Relaxed structures: P21/m HfSe3(101) on P42/mbc PdSe(001)

3 cells of HfSe3(101) on 1 of PdSe(001), with [10-1] along [100]; the film is strained by +4.3% and +1.3% in the plane and −1.6% along its normal. The learned potential PET-MAD placed the film on the substrate, for up to three pairs of terminations. DFT then relaxed up to 6 Å on each side of the interface, with the rest of the substrate held and the rest of the film rigid, and the same atoms of each slab alone.

The interface (30 Hf, 84 Pd and 174 Se atoms), relaxed in r2SCAN+rVV10:
288
Lattice="11.6486 0 0 0 11.6486 0 0 0 60.48" pbc="T T F"
Pd 10.362 0.346 7.316
Pd 1.305 11.258 7.331
Pd 8.45 2.613 7.682
Pd 3.193 8.982 7.694
Se 1.117 4.652 8.405
Se 7.827 4.783 8.437
Se 10.528 6.954 8.414
Se 2.097 1.542 8.476
Se 3.822 6.82 8.458
Se 9.543 10.087 8.478
Se 6.909 1.041 8.618
Se 4.728 10.583 8.594
Se 4.578 3.84 8.725
Pd 10.295 4.548 8.672
Pd 1.351 7.054 8.687
Se 7.072 7.784 8.723
Pd 4.485 1.405 8.786
Pd 7.15 10.222 8.768
Se 10.492 2.104 8.863
Se 1.147 9.497 8.871
Pd 2.668 4.202 10.272
Pd 8.984 7.452 10.274
Pd 0.622 1.546 10.443
Pd 8.55 1.649 10.373
Pd 6.356 4.334 10.356
Pd 5.296 7.303 10.364
Pd 3.091 9.992 10.365
Pd 11.021 10.093 10.443
Se 4.518 3.783 11.896
Se 7.135 7.867 11.897
Se 10.388 2.063 11.975
Se 1.26 9.584 11.975
Se 6.963 1.124 12.105
Pd 4.521 1.325 12.073
Pd 10.325 4.515 12.118
Se 1.119 4.692 12.076
Se 10.53 6.956 12.078
Pd 1.322 7.13 12.116
Pd 7.124 10.322 12.081
Se 4.683 10.523 12.095
Se 2.105 1.283 12.323
Se 7.883 4.546 12.286
Se 3.765 7.102 12.289
Se 9.54 10.367 12.325
Pd 10.135 0.525 13.857
Pd 7.484 2.697 13.857
Pd 1.66 3.127 13.857
Pd 4.311 5.299 13.857
Pd 7.338 6.35 13.857
Pd 9.989 8.522 13.857
Pd 4.165 8.951 13.857
Pd 1.513 11.123 13.857
Se 2.063 1.281 15.438
Se 7.888 4.544 15.438
Se 3.761 7.105 15.438
Se 9.585 10.368 15.438
Se 6.948 1.124 15.613
Pd 4.51 1.314 15.613
Pd 10.335 4.51 15.613
Se 1.124 4.7 15.613
Se 10.525 6.948 15.613
Pd 1.314 7.138 15.613
Pd 7.138 10.335 15.613
Se 4.7 10.525 15.613
Se 10.368 2.063 15.788
Se 4.544 3.761 15.788
Se 7.105 7.888 15.788
Se 1.281 9.585 15.788
Pd 0.525 1.513 17.37
Pd 8.522 1.66 17.37
Pd 2.697 4.165 17.37
Pd 6.35 4.311 17.37
Pd 5.299 7.338 17.37
Pd 8.951 7.484 17.37
Pd 3.127 9.989 17.37
Pd 11.123 10.135 17.37
Se 10.368 2.063 18.951
Se 4.544 3.761 18.951
Se 7.105 7.888 18.951
Se 1.281 9.585 18.951
Se 6.948 1.124 19.126
Pd 4.51 1.314 19.126
Pd 10.335 4.51 19.126
Se 1.124 4.7 19.126
Se 10.525 6.948 19.126
Pd 1.314 7.138 19.126
Pd 7.138 10.335 19.126
Se 4.7 10.525 19.126
Se 2.063 1.281 19.301
Se 7.888 4.544 19.301
Se 3.761 7.105 19.301
Se 9.585 10.368 19.301
Pd 10.135 0.525 20.882
Pd 7.484 2.697 20.882
Pd 1.66 3.127 20.882
Pd 4.311 5.299 20.882
Pd 7.338 6.35 20.882
Pd 9.989 8.522 20.882
Pd 4.165 8.951 20.882
Pd 1.513 11.123 20.882
Se 2.063 1.281 22.463
Se 7.888 4.544 22.463
Se 3.761 7.105 22.463
Se 9.585 10.368 22.463
Se 6.948 1.124 22.639
Pd 4.51 1.314 22.639
Pd 10.335 4.51 22.639
Se 1.124 4.7 22.639
Se 10.525 6.948 22.639
Pd 1.314 7.138 22.639
Pd 7.138 10.335 22.639
Se 4.7 10.525 22.639
Se 10.368 2.063 22.814
Se 4.544 3.761 22.814
Se 7.105 7.888 22.814
Se 1.281 9.585 22.814
Pd 0.525 1.513 24.395
Pd 8.522 1.66 24.395
Pd 2.697 4.165 24.395
Pd 6.35 4.311 24.395
Pd 5.299 7.338 24.395
Pd 8.951 7.484 24.395
Pd 3.127 9.989 24.395
Pd 11.123 10.135 24.395
Se 10.373 2.049 25.964
Se 4.545 3.742 25.954
Se 7.096 7.888 25.958
Se 1.278 9.612 25.995
Se 6.93 1.098 26.108
Pd 1.315 7.148 26.146
Pd 7.126 10.315 26.144
Se 4.69 10.53 26.143
Pd 4.491 1.318 26.194
Pd 10.366 4.499 26.198
Se 1.158 4.709 26.211
Se 10.531 6.933 26.154
Se 7.907 4.549 26.275
Se 3.757 7.1 26.305
Se 9.569 10.297 26.314
Se 2.044 1.341 26.415
Pd 10.124 0.474 27.843
Pd 7.505 2.681 27.816
Pd 4.364 5.246 27.867
Pd 7.299 6.346 27.856
Pd 10.046 8.483 27.939
Pd 4.119 8.975 27.898
Pd 1.672 3.19 28.045
Pd 1.527 11.149 27.965
Pd 10.455 4.483 29.267
Se 7.947 4.537 29.362
Se 3.778 7.064 29.409
Se 9.643 10.345 29.492
Se 7.025 1.085 29.562
Se 2.061 1.299 29.598
Pd 4.52 1.348 29.566
Se 10.544 2.064 29.613
Pd 7.183 10.242 29.555
Se 4.76 10.565 29.603
Se 10.586 6.886 29.673
Pd 1.329 7.21 29.664
Se 4.513 3.737 29.819
Se 7.204 7.814 29.836
Se 1.196 4.725 29.919
Se 1.058 9.671 29.891
Pd 3.263 9.132 30.844
Pd 8.619 2.107 31.129
Pd 6.278 4.416 31.309
Pd 5.326 7.091 31.297
Se 9.927 0.391 32.505
Se 9.746 4.402 32.493
Se 9.691 8.272 32.533
Se 6.905 10.255 32.79
Se 6.837 2.316 32.859
Se 3.474 6.245 32.988
Se 6.912 6.276 32.978
Se 3.422 10.12 33.085
Se 3.394 2.335 33.441
Hf 5.311 4.297 33.922
Hf 5.335 8.459 33.949
Hf 5.27 0.347 33.982
Hf 9.2 2.432 34.412
Se 11.182 4.377 34.378
Hf 9.268 6.361 34.433
Se 11.196 8.329 34.352
Hf 9.174 10.224 34.423
Se 11.136 0.538 34.568
Se 4.17 6.355 35.293
Se 7.588 0.517 35.538
Se 7.597 4.397 35.522
Se 7.609 8.258 35.545
Se 4.388 2.396 35.612
Se 4.543 10.202 35.767
Se 1.251 0.462 36.853
Se 1.231 4.348 36.873
Se 1.224 8.237 36.878
Se 9.885 2.469 37.157
Se 9.907 6.337 37.157
Se 9.889 10.215 37.166
Se 6.333 2.42 38.196
Se 6.333 6.303 38.196
Se 6.333 10.186 38.196
Hf 8.292 0.526 38.262
Hf 8.292 4.409 38.262
Hf 8.292 8.291 38.262
Hf 0.637 2.436 38.743
Hf 0.637 6.319 38.743
Hf 0.637 10.202 38.743
Se 2.599 0.558 38.795
Se 2.599 4.441 38.795
Se 2.599 8.324 38.795
Se 10.691 0.511 39.847
Se 10.691 4.394 39.847
Se 10.691 8.277 39.847
Se 7.662 2.504 40.141
Se 7.662 6.387 40.141
Se 7.662 10.27 40.141
Se 4.381 0.457 41.196
Se 4.381 4.34 41.196
Se 4.381 8.223 41.196
Se 1.367 2.453 41.49
Se 1.367 6.336 41.49
Se 1.367 10.219 41.49
Se 9.461 2.42 42.527
Se 9.461 6.303 42.527
Se 9.461 10.186 42.527
Hf 11.42 0.526 42.593
Hf 11.42 4.409 42.593
Hf 11.42 8.291 42.593
Se 5.726 0.558 43.126
Hf 3.765 2.436 43.074
Se 5.726 4.441 43.126
Hf 3.765 6.319 43.074
Se 5.726 8.324 43.126
Hf 3.765 10.202 43.074
Se 2.17 0.511 44.178
Se 2.17 4.394 44.178
Se 2.17 8.277 44.178
Se 10.79 2.504 44.473
Se 10.79 6.387 44.473
Se 10.79 10.27 44.473
Se 7.508 0.457 45.528
Se 7.508 4.34 45.528
Se 7.508 8.223 45.528
Se 4.495 2.453 45.821
Se 4.495 6.336 45.821
Se 4.495 10.219 45.821
Hf 2.899 0.526 46.925
Se 0.94 2.42 46.858
Hf 2.899 4.409 46.925
Se 0.94 6.303 46.858
Hf 2.899 8.291 46.925
Se 0.94 10.186 46.858
Hf 6.892 2.436 47.406
Hf 6.892 6.319 47.406
Hf 6.892 10.202 47.406
Se 8.854 0.558 47.458
Se 8.854 4.441 47.458
Se 8.854 8.324 47.458
Se 5.302 0.505 48.531
Se 5.302 4.388 48.531
Se 5.302 8.271 48.531
Se 2.291 2.478 48.782
Se 2.291 6.361 48.782
Se 2.291 10.244 48.782
Se 10.775 0.512 49.905
Se 10.775 4.395 49.905
Se 10.775 8.278 49.905
Se 7.626 2.453 50.104
Se 7.626 6.336 50.104
Se 7.626 10.219 50.104
Hf 6.105 0.512 51.328
Se 4.141 2.451 51.344
Hf 6.105 4.395 51.328
Se 4.141 6.333 51.344
Hf 6.105 8.278 51.328
Se 4.141 10.216 51.344
Hf 9.851 2.457 51.641
Hf 9.851 6.34 51.641
Hf 9.851 10.223 51.641
Se 0.197 0.516 52.005
Se 0.197 4.399 52.005
Se 0.197 8.281 52.005
Se 8.485 0.511 52.884
Se 8.485 4.394 52.884
Se 8.485 8.277 52.884
Se 5.576 2.454 53.208
Se 5.576 6.337 53.208
Se 5.576 10.219 53.208

The strained slab of P21/m HfSe3(101) alone (30 Hf and 90 Se atoms), relaxed in r2SCAN+rVV10:
120
Lattice="11.6486 0 0 0 11.6486 0 0 0 34.56" pbc="T T F"
Se 9.562 0.504 6.922
Se 9.563 4.387 6.921
Se 9.563 8.269 6.922
Se 6.697 2.45 7.24
Se 6.697 6.333 7.24
Se 6.697 10.216 7.24
Se 3.34 2.451 8.094
Se 3.339 6.333 8.095
Se 3.34 10.216 8.094
Hf 5.323 0.509 8.489
Hf 5.323 4.393 8.489
Hf 5.323 8.275 8.489
Se 11.025 0.515 8.768
Hf 9.057 2.45 8.797
Se 11.025 4.398 8.768
Hf 9.057 6.333 8.797
Se 11.025 8.281 8.768
Hf 9.057 10.216 8.797
Se 7.549 0.507 10.022
Se 7.549 4.39 10.022
Se 7.549 8.273 10.022
Se 4.382 2.453 10.216
Se 4.382 6.336 10.217
Se 4.382 10.218 10.216
Se 1.214 0.466 11.325
Se 1.214 4.349 11.325
Se 1.214 8.232 11.325
Se 9.867 2.451 11.587
Se 9.867 6.333 11.587
Se 9.867 10.216 11.587
Se 6.319 2.412 12.646
Se 6.319 6.295 12.646
Se 6.319 10.178 12.646
Hf 8.278 0.518 12.712
Hf 8.278 4.401 12.712
Hf 8.278 8.284 12.712
Se 2.585 0.55 13.245
Hf 0.623 2.429 13.193
Se 2.585 4.433 13.245
Hf 0.623 6.312 13.193
Se 2.585 8.316 13.245
Hf 0.623 10.195 13.193
Se 10.677 0.504 14.297
Se 10.677 4.387 14.297
Se 10.677 8.27 14.297
Se 7.648 2.497 14.591
Se 7.648 6.38 14.591
Se 7.648 10.263 14.591
Se 4.367 0.45 15.646
Se 4.367 4.332 15.646
Se 4.367 8.215 15.646
Se 1.353 2.446 15.94
Se 1.353 6.328 15.94
Se 1.353 10.211 15.94
Hf 11.406 0.518 17.043
Se 9.447 2.412 16.977
Hf 11.406 4.401 17.043
Se 9.447 6.295 16.977
Hf 11.406 8.284 17.043
Se 9.447 10.178 16.977
Hf 3.751 2.429 17.524
Hf 3.751 6.312 17.524
Hf 3.751 10.195 17.524
Se 5.712 0.55 17.576
Se 5.712 4.433 17.576
Se 5.712 8.316 17.576
Se 2.156 0.504 18.628
Se 2.156 4.387 18.628
Se 2.156 8.27 18.628
Se 10.776 2.497 18.922
Se 10.776 6.38 18.922
Se 10.776 10.263 18.922
Se 7.494 0.45 19.977
Se 7.494 4.332 19.977
Se 7.494 8.215 19.977
Se 4.481 2.446 20.271
Se 4.481 6.328 20.271
Se 4.481 10.211 20.271
Se 0.926 2.412 21.308
Se 0.926 6.295 21.308
Se 0.926 10.178 21.308
Hf 2.885 0.518 21.374
Hf 2.885 4.401 21.374
Hf 2.885 8.284 21.374
Se 8.84 0.55 21.908
Hf 6.878 2.429 21.855
Se 8.84 4.433 21.908
Hf 6.878 6.312 21.855
Se 8.84 8.316 21.908
Hf 6.878 10.195 21.855
Se 5.288 0.498 22.981
Se 5.288 4.381 22.981
Se 5.288 8.264 22.981
Se 2.277 2.471 23.232
Se 2.277 6.354 23.232
Se 2.277 10.236 23.232
Se 10.761 0.505 24.355
Se 10.761 4.388 24.355
Se 10.761 8.271 24.355
Se 7.612 2.446 24.554
Se 7.612 6.329 24.554
Se 7.612 10.211 24.554
Hf 6.091 0.505 25.778
Se 4.127 2.443 25.794
Hf 6.091 4.388 25.778
Se 4.127 6.326 25.794
Hf 6.091 8.271 25.778
Se 4.127 10.209 25.794
Hf 9.837 2.45 26.091
Hf 9.837 6.333 26.091
Hf 9.837 10.216 26.091
Se 0.182 0.508 26.455
Se 0.182 4.391 26.455
Se 0.182 8.274 26.455
Se 8.471 0.503 27.334
Se 8.471 4.386 27.334
Se 8.471 8.269 27.334
Se 5.562 2.446 27.658
Se 5.562 6.329 27.658
Se 5.562 10.212 27.658

The interface (30 Hf, 84 Pd and 174 Se atoms), relaxed in r2SCAN+rVV10:
288
Lattice="11.6486 0 0 0 11.6486 0 0 0 64" pbc="T T F"
Pd 10.362 0.346 7.294
Pd 1.305 11.258 7.308
Pd 8.45 2.613 7.66
Pd 3.193 8.982 7.672
Se 1.117 4.652 8.383
Se 7.827 4.783 8.415
Se 3.822 6.82 8.436
Se 10.528 6.954 8.392
Se 2.097 1.542 8.454
Se 9.543 10.087 8.456
Se 6.909 1.041 8.596
Pd 10.295 4.548 8.649
Se 4.728 10.583 8.571
Se 4.578 3.84 8.703
Pd 1.351 7.054 8.665
Se 7.072 7.784 8.701
Pd 7.15 10.222 8.745
Pd 4.485 1.405 8.764
Se 10.492 2.104 8.841
Se 1.147 9.497 8.848
Pd 2.668 4.202 10.25
Pd 6.356 4.334 10.333
Pd 5.296 7.303 10.341
Pd 8.984 7.452 10.252
Pd 3.091 9.992 10.342
Pd 0.622 1.546 10.42
Pd 8.55 1.649 10.351
Pd 11.021 10.093 10.421
Se 4.518 3.783 11.873
Se 7.135 7.867 11.875
Se 10.388 2.063 11.953
Se 1.26 9.584 11.953
Se 6.963 1.124 12.083
Pd 4.521 1.325 12.051
Pd 10.325 4.515 12.096
Se 1.119 4.692 12.054
Se 10.53 6.956 12.056
Pd 1.322 7.13 12.093
Pd 7.124 10.322 12.059
Se 4.683 10.523 12.072
Se 2.105 1.283 12.301
Se 7.883 4.546 12.264
Se 3.765 7.102 12.267
Se 9.54 10.367 12.303
Pd 10.135 0.525 13.835
Pd 7.484 2.697 13.835
Pd 1.66 3.127 13.835
Pd 4.311 5.299 13.835
Pd 7.338 6.35 13.835
Pd 9.989 8.522 13.835
Pd 4.165 8.951 13.835
Pd 1.513 11.123 13.835
Se 2.063 1.281 15.416
Se 7.888 4.544 15.416
Se 3.761 7.105 15.416
Se 9.585 10.368 15.416
Se 6.948 1.124 15.591
Pd 4.51 1.314 15.591
Pd 10.335 4.51 15.591
Se 1.124 4.7 15.591
Se 10.525 6.948 15.591
Pd 1.314 7.138 15.591
Pd 7.138 10.335 15.591
Se 4.7 10.525 15.591
Se 10.368 2.063 15.766
Se 4.544 3.761 15.766
Se 7.105 7.888 15.766
Se 1.281 9.585 15.766
Pd 0.525 1.513 17.347
Pd 8.522 1.66 17.347
Pd 2.697 4.165 17.347
Pd 6.35 4.311 17.347
Pd 5.299 7.338 17.347
Pd 8.951 7.484 17.347
Pd 3.127 9.989 17.347
Pd 11.123 10.135 17.347
Se 10.368 2.063 18.928
Se 4.544 3.761 18.928
Se 7.105 7.888 18.928
Se 1.281 9.585 18.928
Se 6.948 1.124 19.104
Pd 4.51 1.314 19.104
Pd 10.335 4.51 19.104
Se 1.124 4.7 19.104
Se 10.525 6.948 19.104
Pd 1.314 7.138 19.104
Pd 7.138 10.335 19.104
Se 4.7 10.525 19.104
Se 2.063 1.281 19.279
Se 7.888 4.544 19.279
Se 3.761 7.105 19.279
Se 9.585 10.368 19.279
Pd 10.135 0.525 20.86
Pd 7.484 2.697 20.86
Pd 1.66 3.127 20.86
Pd 4.311 5.299 20.86
Pd 7.338 6.35 20.86
Pd 9.989 8.522 20.86
Pd 4.165 8.951 20.86
Pd 1.513 11.123 20.86
Se 2.063 1.281 22.441
Se 7.888 4.544 22.441
Se 3.761 7.105 22.441
Se 9.585 10.368 22.441
Se 6.948 1.124 22.616
Pd 4.51 1.314 22.616
Pd 10.335 4.51 22.616
Se 1.124 4.7 22.616
Se 10.525 6.948 22.616
Pd 1.314 7.138 22.616
Pd 7.138 10.335 22.616
Se 4.7 10.525 22.616
Se 10.368 2.063 22.792
Se 4.544 3.761 22.792
Se 7.105 7.888 22.792
Se 1.281 9.585 22.792
Pd 0.525 1.513 24.373
Pd 8.522 1.66 24.373
Pd 2.697 4.165 24.373
Pd 6.35 4.311 24.373
Pd 5.299 7.338 24.373
Pd 8.951 7.484 24.373
Pd 3.127 9.989 24.373
Pd 11.123 10.135 24.373
Se 10.374 2.037 25.973
Se 4.548 3.784 25.95
Se 7.107 7.888 25.952
Se 1.277 9.611 25.962
Se 4.747 10.541 26.04
Se 6.973 1.119 26.112
Pd 7.193 10.331 26.126
Pd 4.536 1.336 26.156
Pd 10.334 4.495 26.18
Se 1.121 4.704 26.168
Se 10.484 6.934 26.182
Pd 1.271 7.145 26.187
Se 3.714 7.078 26.238
Se 2.092 1.355 26.317
Se 7.885 4.578 26.266
Se 9.628 10.314 26.383
Pd 4.221 8.923 27.749
Pd 7.609 2.703 27.81
Pd 10.283 0.482 27.925
Pd 4.362 5.348 27.866
Pd 7.3 6.356 27.883
Pd 1.56 11.19 27.87
Pd 1.729 3.199 27.951
Pd 10.054 8.46 27.999
Pd 4.802 1.271 29.297
Se 5.088 10.478 29.305
Se 3.834 7.188 29.423
Se 7.338 1.004 29.498
Se 2.264 1.322 29.521
Se 7.992 4.544 29.464
Pd 1.329 7.185 29.481
Pd 7.508 10.114 29.545
Se 4.768 3.689 29.613
Pd 10.471 4.435 29.561
Se 9.971 10.337 29.62
Se 1.077 9.612 29.685
Se 10.705 1.99 29.842
Se 1.223 4.743 29.795
Se 10.592 6.892 29.832
Se 7.369 7.719 29.91
Pd 3.02 10.734 30.582
Pd 8.614 2.543 30.898
Pd 6.371 4.27 31.334
Pd 5.331 7.878 31.319
Se 5.533 0.48 32.037
Se 3.997 4.085 32.008
Se 3.378 9.085 32.286
Se 6.966 8.287 33.185
Se 7.298 4.316 33.615
Se 7.259 0.444 33.694
Hf 5.336 2.381 33.945
Hf 5.433 6.235 33.903
Hf 5.204 10.186 33.946
Se 3.717 4.357 34.812
Se 3.674 0.512 34.918
Se 3.756 8.062 34.936
Se 9.081 0.414 36.145
Se 9.17 4.296 36.125
Se 9.072 8.192 36.12
Se 6.176 2.394 36.517
Se 6.206 6.262 36.487
Se 6.148 10.121 36.502
Se 2.622 2.405 37.499
Se 2.628 6.226 37.494
Se 2.607 10.123 37.509
Hf 4.544 0.446 37.577
Hf 4.6 4.326 37.603
Hf 4.573 8.202 37.608
Se 10.527 0.427 38.018
Hf 8.572 2.368 38.035
Hf 8.583 6.241 38.023
Se 10.522 8.197 37.98
Hf 8.552 10.126 38.032
Se 10.517 4.308 38.08
Se 6.977 0.416 39.153
Se 6.977 4.299 39.153
Se 6.977 8.182 39.153
Se 3.948 2.409 39.447
Se 3.948 6.292 39.447
Se 3.948 10.175 39.447
Se 0.666 0.362 40.502
Se 0.666 4.245 40.502
Se 0.666 8.127 40.502
Se 9.302 2.358 40.796
Se 9.302 6.24 40.796
Se 9.302 10.123 40.796
Se 5.747 2.325 41.833
Se 5.747 6.207 41.833
Se 5.747 10.09 41.833
Hf 7.706 0.43 41.899
Hf 7.706 4.313 41.899
Hf 7.706 8.196 41.899
Se 2.012 0.463 42.432
Hf 0.05 2.341 42.38
Se 2.012 4.345 42.432
Hf 0.05 6.224 42.38
Se 2.012 8.228 42.432
Hf 0.05 10.107 42.38
Se 10.104 0.416 43.484
Se 10.104 4.299 43.484
Se 10.104 8.182 43.484
Se 7.076 2.409 43.779
Se 7.076 6.292 43.779
Se 7.076 10.175 43.779
Se 3.794 0.362 44.834
Se 3.794 4.245 44.834
Se 3.794 8.127 44.834
Se 0.781 2.358 45.127
Se 0.781 6.24 45.127
Se 0.781 10.123 45.127
Hf 10.833 0.43 46.231
Se 8.874 2.325 46.164
Hf 10.833 4.313 46.231
Se 8.874 6.207 46.164
Hf 10.833 8.196 46.231
Se 8.874 10.09 46.164
Hf 3.178 2.341 46.712
Hf 3.178 6.224 46.712
Hf 3.178 10.107 46.712
Se 5.14 0.463 46.764
Se 5.14 4.345 46.764
Se 5.14 8.228 46.764
Se 1.583 0.416 47.815
Se 1.583 4.299 47.815
Se 1.583 8.182 47.815
Se 10.203 2.409 48.11
Se 10.203 6.292 48.11
Se 10.203 10.175 48.11
Se 6.922 0.362 49.165
Se 6.922 4.245 49.165
Se 6.922 8.127 49.165
Se 3.909 2.358 49.458
Se 3.909 6.24 49.458
Se 3.909 10.123 49.458
Hf 2.325 0.415 50.566
Se 0.356 2.35 50.598
Hf 2.325 4.298 50.566
Se 0.356 6.233 50.598
Hf 2.325 8.181 50.566
Se 0.356 10.116 50.598
Hf 6.346 2.329 51.036
Hf 6.346 6.212 51.036
Hf 6.346 10.095 51.036
Se 8.302 0.404 51.065
Se 8.302 4.287 51.065
Se 8.302 8.17 51.065
Se 4.715 0.398 52.107
Se 4.715 4.28 52.107
Se 4.715 8.163 52.107
Se 1.791 2.357 52.454
Se 1.791 6.24 52.454
Se 1.791 10.123 52.454
Se 7.157 2.338 53.734
Se 7.157 6.221 53.734
Se 7.157 10.103 53.734
Hf 5.559 0.399 54.67
Hf 5.559 4.282 54.67
Hf 5.559 8.165 54.67
Se 3.631 2.345 55.078
Se 3.631 6.228 55.078
Se 3.631 10.11 55.078
Se 5.37 2.333 56.673
Se 5.37 6.216 56.673
Se 5.37 10.098 56.673

The strained slab of P21/m HfSe3(101) alone (30 Hf and 90 Se atoms), relaxed in r2SCAN+rVV10:
120
Lattice="11.6486 0 0 0 11.6486 0 0 0 38.4" pbc="T T F"
Se 5.457 0.432 6.833
Se 5.457 4.315 6.833
Se 5.45 8.197 6.833
Se 7.21 0.437 8.417
Se 7.21 4.32 8.417
Se 7.209 8.203 8.411
Hf 5.287 2.375 8.844
Hf 5.286 6.257 8.844
Hf 5.286 10.141 8.844
Se 3.688 0.436 9.783
Se 3.688 4.318 9.783
Se 3.689 8.201 9.784
Se 9.033 0.413 11.048
Se 9.033 4.296 11.048
Se 9.031 8.179 11.047
Se 6.142 2.376 11.401
Se 6.141 6.259 11.401
Se 6.141 10.142 11.401
Se 2.558 2.365 12.415
Se 2.558 6.247 12.415
Se 2.558 10.13 12.415
Hf 4.506 0.442 12.466
Hf 4.506 4.325 12.466
Hf 4.506 8.207 12.467
Se 10.495 0.438 12.895
Hf 8.522 2.365 12.941
Se 10.495 4.321 12.895
Hf 8.522 6.247 12.941
Se 10.495 8.204 12.893
Hf 8.522 10.13 12.941
Se 6.942 0.419 14.047
Se 6.942 4.302 14.047
Se 6.942 8.184 14.047
Se 3.913 2.412 14.342
Se 3.913 6.295 14.342
Se 3.913 10.178 14.342
Se 0.631 0.364 15.397
Se 0.631 4.247 15.397
Se 0.631 8.13 15.397
Se 9.267 2.36 15.69
Se 9.267 6.243 15.69
Se 9.267 10.126 15.69
Se 5.712 2.327 16.727
Se 5.712 6.21 16.727
Se 5.712 10.093 16.727
Hf 7.671 0.433 16.794
Hf 7.671 4.316 16.794
Hf 7.671 8.199 16.794
Se 1.977 0.465 17.327
Hf 0.015 2.344 17.275
Se 1.977 4.348 17.327
Hf 0.015 6.227 17.275
Se 1.977 8.231 17.327
Hf 0.015 10.109 17.275
Se 10.069 0.419 18.379
Se 10.069 4.302 18.379
Se 10.069 8.184 18.379
Se 7.041 2.412 18.673
Se 7.041 6.295 18.673
Se 7.041 10.178 18.673
Se 3.759 0.364 19.728
Se 3.759 4.247 19.728
Se 3.759 8.13 19.728
Se 0.746 2.36 20.021
Se 0.746 6.243 20.021
Se 0.746 10.126 20.021
Hf 10.798 0.433 21.125
Se 8.839 2.327 21.059
Hf 10.798 4.316 21.125
Se 8.839 6.21 21.059
Hf 10.798 8.199 21.125
Se 8.839 10.093 21.059
Hf 3.143 2.344 21.606
Hf 3.143 6.227 21.606
Hf 3.143 10.109 21.606
Se 5.105 0.465 21.658
Se 5.105 4.348 21.658
Se 5.105 8.231 21.658
Se 1.548 0.419 22.71
Se 1.548 4.302 22.71
Se 1.548 8.184 22.71
Se 10.168 2.412 23.004
Se 10.168 6.295 23.004
Se 10.168 10.178 23.004
Se 6.887 0.364 24.059
Se 6.887 4.247 24.059
Se 6.887 8.13 24.059
Se 3.874 2.36 24.353
Se 3.874 6.243 24.353
Se 3.874 10.126 24.353
Hf 2.29 0.417 25.461
Se 0.321 2.353 25.493
Hf 2.29 4.3 25.461
Se 0.321 6.236 25.493
Hf 2.29 8.183 25.461
Se 0.321 10.119 25.493
Hf 6.312 2.332 25.93
Hf 6.312 6.215 25.93
Hf 6.312 10.098 25.93
Se 8.267 0.407 25.96
Se 8.267 4.29 25.96
Se 8.267 8.173 25.96
Se 4.68 0.4 27.002
Se 4.68 4.283 27.002
Se 4.68 8.166 27.002
Se 1.756 2.36 27.349
Se 1.756 6.243 27.349
Se 1.756 10.126 27.349
Se 7.123 2.34 28.628
Se 7.123 6.223 28.628
Se 7.123 10.106 28.628
Hf 5.524 0.402 29.564
Hf 5.524 4.285 29.564
Hf 5.524 8.168 29.564
Se 3.596 2.347 29.972
Se 3.596 6.23 29.972
Se 3.596 10.113 29.972
Se 5.335 2.336 31.567
Se 5.335 6.218 31.567
Se 5.335 10.101 31.567
